Computed properties of Sc2SiGeS6 (R3)

Sc2SiGeS6 was derived from ScSiSe3 (R-3; itself a constructed crystal) by replacing 50% of the Si by Ge in an ordered pattern, then replacing Se by S.

Method
We optimised the atoms and lattice with plane-wave r2SCAN+D3(BJ) in our DFT code, keeping the symmetry. For comparison we relaxed it with the hybrid HSE06+D3(BJ) (our DFT code) and rVV10 (our DFT code).

Computing times, on virtual CPUs of a shared AMD EPYC server
Method | k-points | One run
r2SCAN+D3(BJ) (our DFT code) | 5×5×5 | 52 s on 1 CPU
rVV10 (our DFT code) | 5×5×5 | 36 s on 1 CPU
r2SCAN+rVV10 (VASP) | 5×5×5 | not given
DD-RSH-CAM (our DFT code) | 3×3×3 | 73 s on 1 CPU
HSE06+D3(BJ) (our DFT code) | 3×3×3 | 63 s on 1 CPU
One run is the wall time to compute the 10-atom cell from scratch, at fixed geometry with those k-points, plus any analysis of its bands, orbitals and charges, which differs between methods. One run of DD-RSH-CAM (our DFT code) leaves out the run for its permittivity. Semilocal runs correct the energies, forces and stresses of HSE06+D3(BJ) (our DFT code) for a coarse k-mesh, and a single run's time leaves them out.

The formation energy's elemental references include the S8 molecule. HSE06+D3(BJ) (our DFT code): In tests on layered crystals, this functional made a layer's own lattice about 1% too small, and put the layers about 3% too close. The HSE06+D3(BJ) k-mesh is coarse, which can put its gap about 0.05 eV off.

Structure
data_Sc2SiGeS6
_symmetry_space_group_name_H-M 'R3'
_symmetry_Int_Tables_number 146
_cell_length_a 6.249
_cell_length_b 6.249
_cell_length_c 18.94
_cell_angle_alpha 90
_cell_angle_beta 90
_cell_angle_gamma 120
loop_
_atom_site_label
_atom_site_fract_x
_atom_site_fract_y
_atom_site_fract_z
Ge1 0 0 0.4419
Si1 0 0 0.5617
Sc1 0 0 0.1654
Sc2 0 0 0.8332
S1 0 0.3321 0.2513
S2 0.3343 0.3188 0.0813

Sc has 6 S at 2.59 to 2.64 Å; Si has 1 Ge at 2.27 and 3 S at 2.13 Å.

Stability
At 0 K, r2SCAN+D3(BJ) finds no imaginary vibration at the zone centre.

Properties
Property | r2SCAN+D3(BJ) | HSE06+D3(BJ) | rVV10
Band gap (eV) | 1.44 | 1.99 | 1.22
Formation energy (eV/atom) | −1.406 | −1.437 | −1.274
Volume per atom (Å³) | 21.35 | 20.39 | 21.88
Bulk modulus (GPa) | n/a | 42 | 37
Harmonic-mean electron mass (m_e) | 1.194 | 0.894 | 1.409
Harmonic-mean hole mass (m_e) | 3.99 | 2.83 | n/a

In r2SCAN+D3(BJ) the gap is indirect; the conduction edge is mainly Sc d.